Relaxed structures from a DFT study of SiH3(NMe2) adsorbed on Si(100)-(2×1), with one NH2 and one H on each dimer, and every NH2 on the same side of the row

They can include metastable forms and reference structures, such as a clean host or a free molecule. Learned potentials proposed many of the starting structures, and made any amorphous part.

A slab (C2H37N5Si57), relaxed in r2SCAN+rVV10 with the first 32 atoms held:
101
Lattice="10.8715 0 0 0 10.8715 0 0 0 32" pbc="T T F"
H 0.806 0.806 5.006
H 6.239 0.804 5
H 1.912 1.912 5.006
H 7.35 1.914 5
H 3.524 3.524 5.006
H 8.957 3.522 5
H 4.63 4.63 5.006
H 10.068 4.632 5
H 0.804 6.239 5
H 6.242 6.242 5.006
H 7.348 7.348 5.006
H 1.914 7.35 5
H 3.522 8.957 5
H 8.959 8.959 5.006
H 4.632 10.068 5
H 10.066 10.066 5.006
Si 0 0 5.928
Si 5.436 0 5.928
Si 2.718 2.718 5.928
Si 8.154 2.718 5.928
Si 0 5.436 5.928
Si 5.436 5.436 5.928
Si 2.718 8.154 5.928
Si 8.154 8.154 5.928
Si 4.077 1.359 7.287
Si 9.513 1.359 7.287
Si 1.359 4.077 7.287
Si 6.795 4.077 7.287
Si 4.077 6.795 7.287
Si 9.513 6.795 7.287
Si 1.359 9.513 7.287
Si 6.795 9.513 7.287
Si 8.131 0.023 8.644
Si 5.457 2.695 8.643
Si 10.849 2.743 8.644
Si 8.178 5.414 8.644
Si 2.694 5.458 8.644
Si 0.021 8.13 8.643
Si 5.414 8.177 8.644
Si 2.74 10.852 8.643
Si 1.362 1.366 9.92
Si 4.074 4.074 9.919
Si 6.798 6.797 9.921
Si 9.511 9.511 9.919
Si 6.795 1.361 10.081
Si 9.514 4.08 10.085
Si 1.353 6.79 10.082
Si 4.077 9.513 10.079
Si 2.719 2.721 11.248
Si 5.441 5.429 11.229
Si 8.159 8.15 11.246
Si 0.005 10.87 11.227
Si 8.161 2.714 11.479
Si 0.006 5.428 11.495
Si 2.721 8.144 11.47
Si 5.442 10.866 11.478
Si 9.609 1.295 12.718
Si 4.011 1.426 12.723
Si 6.727 4.149 12.721
Si 4.164 6.725 12.711
Si 9.443 6.864 12.74
Si 6.883 9.451 12.732
Si 1.291 9.579 12.709
Si 1.448 4.012 12.753
Si 2.215 0.493 13.928
Si 4.934 3.221 13.936
Si 7.631 5.95 13.941
Si 10.364 8.674 13.931
Si 0.525 2.217 13.975
Si 3.254 4.955 13.976
Si 5.935 7.675 13.96
Si 8.673 10.402 13.965
H 2.591 0.107 15.326
H 5.316 2.848 15.337
H 7.998 5.564 15.339
H 10.778 8.322 15.325
N 8.36 0.066 15.598
N 0.223 2.665 15.624
N 3.005 5.465 15.627
N 5.568 8.163 15.596
H 7.919 0.973 15.682
H 5.091 9.05 15.693
H 10.691 3.578 15.789
H 2.438 6.294 15.755
H 10.622 5.647 15.88
H 10.651 1.976 16.217
H 5.082 7.469 16.154
H 7.882 10.282 16.204
H 2.681 4.749 16.268
H 8 8.092 16.812
Si 10.577 6.018 17.334
H 9.584 8.645 17.404
H 0.788 7.016 17.535
H 7.218 5.769 17.564
C 8.714 8.034 17.646
N 9.11 6.666 17.921
H 10.853 4.77 18.091
C 8.002 5.824 18.33
H 8.349 4.81 18.535
H 8.227 8.468 18.528
H 7.547 6.219 19.247

A slab (C2H37N5Si57), relaxed in r2SCAN+rVV10 with the first 32 atoms held:
101
Lattice="10.8715 0 0 0 10.8715 0 0 0 32" pbc="T T F"
H 0.806 0.806 5.006
H 6.239 0.804 5
H 1.912 1.912 5.006
H 7.35 1.914 5
H 3.524 3.524 5.006
H 8.957 3.522 5
H 4.63 4.63 5.006
H 10.068 4.632 5
H 0.804 6.239 5
H 6.242 6.242 5.006
H 7.348 7.348 5.006
H 1.914 7.35 5
H 3.522 8.957 5
H 8.959 8.959 5.006
H 4.632 10.068 5
H 10.066 10.066 5.006
Si 0 0 5.928
Si 5.436 0 5.928
Si 2.718 2.718 5.928
Si 8.154 2.718 5.928
Si 0 5.436 5.928
Si 5.436 5.436 5.928
Si 2.718 8.154 5.928
Si 8.154 8.154 5.928
Si 4.077 1.359 7.287
Si 9.513 1.359 7.287
Si 1.359 4.077 7.287
Si 6.795 4.077 7.287
Si 4.077 6.795 7.287
Si 9.513 6.795 7.287
Si 1.359 9.513 7.287
Si 6.795 9.513 7.287
Si 8.131 0.025 8.643
Si 5.459 2.699 8.644
Si 10.848 2.741 8.644
Si 8.173 5.413 8.644
Si 2.696 5.46 8.645
Si 0.026 8.132 8.643
Si 5.412 8.176 8.645
Si 2.74 10.846 8.643
Si 1.357 1.355 9.916
Si 4.081 4.083 9.923
Si 6.791 6.793 9.923
Si 9.517 9.515 9.915
Si 6.794 1.362 10.081
Si 9.509 4.077 10.081
Si 1.364 6.798 10.084
Si 4.074 9.51 10.084
Si 0.002 -0.001 11.241
Si 2.725 2.709 11.225
Si 8.162 8.15 11.226
Si 5.433 5.441 11.255
Si 8.158 2.714 11.484
Si 0.006 5.432 11.472
Si 2.727 8.146 11.494
Si 5.441 10.865 11.474
Si 9.601 1.295 12.736
Si 4.009 1.426 12.719
Si 1.451 4.007 12.704
Si 6.723 4.146 12.732
Si 9.449 6.867 12.716
Si 6.888 9.444 12.708
Si 1.287 9.583 12.73
Si 4.169 6.736 12.765
Si 2.21 0.511 13.937
Si 4.92 3.222 13.938
Si 7.657 5.945 13.933
Si 10.357 8.663 13.94
Si 0.525 2.243 13.962
Si 3.216 4.945 13.97
Si 5.98 7.684 13.99
Si 8.661 10.388 13.967
H 2.59 0.139 15.339
H 5.298 2.82 15.332
H 8.064 5.565 15.324
H 10.734 8.279 15.338
N 0.233 2.768 15.605
N 2.808 5.392 15.607
N 5.757 8.209 15.626
N 8.316 10.867 15.608
H 7.853 0.889 15.716
H 10.53 3.597 15.7
H 2.434 6.323 15.733
H 5.113 8.97 15.793
H 2.224 4.727 16.102
H 10.752 2.058 16.236
H 7.822 10.174 16.159
H 5.695 7.512 16.369
H 5.04 4.785 17.014
H 6.801 4.699 17.176
C 5.878 4.956 17.697
H 8.451 6.686 17.699
H 3.819 6.572 18.049
N 5.9 6.359 18.095
H 5.764 4.279 18.556
C 4.654 6.77 18.727
Si 7.381 7.045 18.661
H 7.197 8.515 18.735
H 4.676 7.84 18.946
H 4.46 6.232 19.666
H 7.796 6.568 20.015

A slab (C2H37N5Si57), relaxed in r2SCAN+rVV10 with the first 32 atoms held:
101
Lattice="10.8715 0 0 0 10.8715 0 0 0 32" pbc="T T F"
H 0.806 0.806 5.006
H 6.239 0.804 5
H 1.912 1.912 5.006
H 7.35 1.914 5
H 3.524 3.524 5.006
H 8.957 3.522 5
H 4.63 4.63 5.006
H 10.068 4.632 5
H 0.804 6.239 5
H 6.242 6.242 5.006
H 7.348 7.348 5.006
H 1.914 7.35 5
H 3.522 8.957 5
H 8.959 8.959 5.006
H 4.632 10.068 5
H 10.066 10.066 5.006
Si 0 0 5.928
Si 5.436 0 5.928
Si 2.718 2.718 5.928
Si 8.154 2.718 5.928
Si 0 5.436 5.928
Si 5.436 5.436 5.928
Si 2.718 8.154 5.928
Si 8.154 8.154 5.928
Si 4.077 1.359 7.287
Si 9.513 1.359 7.287
Si 1.359 4.077 7.287
Si 6.795 4.077 7.287
Si 4.077 6.795 7.287
Si 9.513 6.795 7.287
Si 1.359 9.513 7.287
Si 6.795 9.513 7.287
Si 8.129 0.021 8.646
Si 5.457 2.69 8.643
Si 10.85 2.74 8.641
Si 8.177 5.419 8.645
Si 2.695 5.458 8.642
Si 0.016 8.131 8.646
Si 5.415 8.18 8.643
Si 2.746 10.851 8.644
Si 1.364 1.363 9.917
Si 4.072 4.07 9.915
Si 6.801 6.809 9.924
Si 9.5 9.506 9.929
Si 6.788 1.351 10.086
Si 9.513 4.074 10.075
Si 1.356 6.793 10.076
Si 4.09 9.522 10.083
Si 2.716 2.719 11.249
Si 5.449 5.422 11.213
Si 0.013 10.859 11.222
Si 8.141 8.164 11.276
Si 8.155 2.709 11.469
Si 0.007 5.421 11.474
Si 2.729 8.154 11.458
Si 5.446 10.866 11.513
Si 9.593 1.273 12.696
Si 4.004 1.436 12.739
Si 1.428 4.003 12.746
Si 6.732 4.149 12.713
Si 4.16 6.716 12.677
Si 9.447 6.845 12.718
Si 1.304 9.578 12.71
Si 6.867 9.447 12.809
Si 2.207 0.504 13.938
Si 4.924 3.25 13.922
Si 3.236 4.963 13.944
Si 7.642 5.946 13.929
Si 10.386 8.638 13.907
Si 0.482 2.194 13.959
Si 5.891 7.636 13.976
Si 8.709 10.376 13.981
H 2.577 0.123 15.334
H 5.295 2.939 15.334
H 8.019 5.55 15.326
H 10.766 8.274 15.313
H 5.551 0.266 15.369
N 5.234 8.005 15.534
N 8.441 0.052 15.618
N 10.791 2.463 15.6
N 2.987 5.495 15.598
H 10.108 3.202 15.719
H 2.296 6.224 15.728
H 9.087 0.785 15.901
H 4.682 7.265 15.956
H 5.803 8.476 16.224
H 0.625 2.55 16.32
H 2.828 4.77 16.285
H 8.435 10.205 16.331
Si 5.699 0.512 16.831
H 2.776 2.109 16.919
H 6.517 1.722 17.072
H 6.304 10.169 17.448
H 2.499 10.404 17.446
H 4.268 2.841 17.541
N 4.223 0.756 17.691
C 3.552 2.033 17.703
H 3.935 9.59 18.079
C 3.375 10.526 18.099
H 3.061 2.2 18.671
H 3.009 10.684 19.122

A slab (C2H37N5Si57), relaxed in r2SCAN+rVV10 with the first 32 atoms held:
101
Lattice="10.8715 0 0 0 10.8715 0 0 0 32" pbc="T T F"
H 0.806 0.806 5.006
H 6.239 0.804 5
H 1.912 1.912 5.006
H 7.35 1.914 5
H 3.524 3.524 5.006
H 8.957 3.522 5
H 4.63 4.63 5.006
H 10.068 4.632 5
H 0.804 6.239 5
H 6.242 6.242 5.006
H 7.348 7.348 5.006
H 1.914 7.35 5
H 3.522 8.957 5
H 8.959 8.959 5.006
H 4.632 10.068 5
H 10.066 10.066 5.006
Si 0 0 5.928
Si 5.436 0 5.928
Si 2.718 2.718 5.928
Si 8.154 2.718 5.928
Si 0 5.436 5.928
Si 5.436 5.436 5.928
Si 2.718 8.154 5.928
Si 8.154 8.154 5.928
Si 4.077 1.359 7.287
Si 9.513 1.359 7.287
Si 1.359 4.077 7.287
Si 6.795 4.077 7.287
Si 4.077 6.795 7.287
Si 9.513 6.795 7.287
Si 1.359 9.513 7.287
Si 6.795 9.513 7.287
Si 8.13 0.023 8.643
Si 5.454 2.695 8.643
Si 10.85 2.742 8.645
Si 8.18 5.414 8.642
Si 2.694 5.458 8.645
Si 0.022 8.128 8.642
Si 5.413 8.179 8.643
Si 2.741 10.852 8.644
Si 1.364 1.365 9.923
Si 4.072 4.074 9.923
Si 6.799 6.798 9.915
Si 9.511 9.509 9.915
Si 6.79 1.359 10.08
Si 9.517 4.081 10.083
Si 1.355 6.792 10.084
Si 4.076 9.515 10.082
Si 5.444 5.432 11.224
Si 8.155 8.153 11.241
Si 0.008 10.86 11.224
Si 2.716 2.723 11.258
Si 8.158 2.714 11.47
Si 0.009 5.429 11.495
Si 2.722 8.146 11.474
Si 5.44 10.868 11.485
Si 9.604 1.288 12.698
Si 4.005 1.426 12.736
Si 6.732 4.151 12.715
Si 4.169 6.725 12.706
Si 9.44 6.866 12.731
Si 6.882 9.449 12.735
Si 1.291 9.581 12.719
Si 1.45 4.017 12.766
Si 2.197 0.507 13.939
Si 4.939 3.229 13.931
Si 7.638 5.947 13.94
Si 10.364 8.666 13.938
Si 0.488 2.229 13.969
Si 3.26 4.968 13.99
Si 5.941 7.67 13.964
Si 8.679 10.398 13.96
H 2.571 0.104 15.333
H 5.353 2.853 15.323
H 8.012 5.562 15.339
H 10.743 8.294 15.34
N 8.386 0.058 15.601
N 0.053 2.666 15.593
N 3.033 5.507 15.623
N 5.584 8.15 15.602
H 7.785 0.869 15.692
H 5.135 9.051 15.709
H 10.719 3.634 15.793
H 2.437 6.313 15.763
H 10.271 2.057 16.07
H 5.072 7.463 16.144
H 8.061 10.216 16.243
H 2.873 4.822 16.364
H 3.612 2.128 16.823
H 1.928 2.026 17.332
H 5.002 3.966 17.599
C 2.934 2.272 17.671
N 2.989 3.661 18.11
H 0.41 3.899 18.374
H 3.235 1.569 18.462
C 4.339 4.083 18.462
H 4.345 5.137 18.746
Si 1.676 4.292 19.036
H 1.821 5.769 19.064
H 4.757 3.498 19.294
H 1.63 3.81 20.449
